MgCrTeO6 (P312)

MgCrTeO6 was derived from MgMnTeO6 (P312; itself a constructed crystal) by replacing Mn by Cr.

PBEsol: plane-wave DFT (our DFT code), gave the structure
SevenNet-l3i5: machine-learned potential, relaxed for itself
r2SCAN: meta-GGA DFT (our DFT code), relaxed for itself

Computing times, on virtual CPUs of a shared AMD EPYC server
Method | k-points | One run
PBEsol (our DFT code) | 7×7×7 | 74 s on 1 CPU
r2SCAN (our DFT code) | 7×7×7 | 55 s on 1 CPU
mBEEF (VASP) | 7×7×7 | not given
HSE06 (our DFT code) | 7×7×7 | 62 s on 8 CPUs
HSEsol (our DFT code) | 7×7×7 | 53 s on 8 CPUs
SevenNet-l3i5 | n/a | under 1 s on 1 CPU
PBEsol+DMFT (w2dynamics) | 10×10×10 | not given
One run is the wall time to compute the 9-atom cell from scratch, at fixed geometry with those k-points, plus any analysis of its bands, orbitals and charges, which differs between methods. DMFT's k-points and times are for primitive cells, which can have fewer atoms, and one run covers its bands and all the iterations of its loop.

PBEsol often misses the gap of magnetic compounds like this one. The density of states is a broadened average over interpolated bands, and can be 20% or more from the value at the Fermi level itself. Bulk MgCrTeO6 was computed with parallel spins. At its relaxed geometry under PBEsol, the lower of two antiparallel starts ends about 45 meV per magnetic atom higher, and no other order was tried.

The crystal is trigonal (P312). Its primitive cell in extended XYZ format, in Å:
9
Lattice="5.0032 0 0 -2.5016 4.3329 0 0 0 4.5002" pbc="T T T"
O -0.866 1.552 3.292
O 1.591 2.807 3.292
O -0.725 4.307 3.292
O 0.725 4.307 1.208
O 0.866 1.552 1.208
O -1.591 2.807 1.208
Mg 0 0 0
Cr 0 2.889 2.25
Te 2.502 1.444 2.25

Property | Method and value
Formation energy (eV/atom) | PBEsol gives −1.730, r2SCAN gives −1.862
Spin moment per atom (μB) | PBEsol gives 0.22, r2SCAN gives 0.22
Volume per atom (Å³) | PBEsol gives 10.84, SevenNet-l3i5 gives 11.36, r2SCAN gives 10.81
Bulk modulus (GPa) | PBEsol gives 129, SevenNet-l3i5 gives 104
Density of states at E_F (states/eV per atom) | PBEsol gives 0.45, r2SCAN gives 0.25

It has no band gap in PBEsol, and the states at the Fermi level are mainly Cr d and O p. Dynamical mean-field theory (PBEsol+DMFT in w2dynamics; U = 5.7 eV and J = 0.7 eV on Cr d; a static U of 8 eV on O p and 2 eV on Te p) describes the paramagnet at 600 K. Such results depend on U and J, and some true Mott insulators stay metals. The paramagnet is a bad metal, in which d electrons of Cr scatter too strongly to form quasiparticles, so it has no mass enhancement. It has unscreened d moments of up to 2.0 μB.

At 0 K, PBEsol finds no imaginary vibration at the zone centre, though r2SCAN finds it unstable, with imaginary vibration at the zone centre (down to 63i cm⁻¹).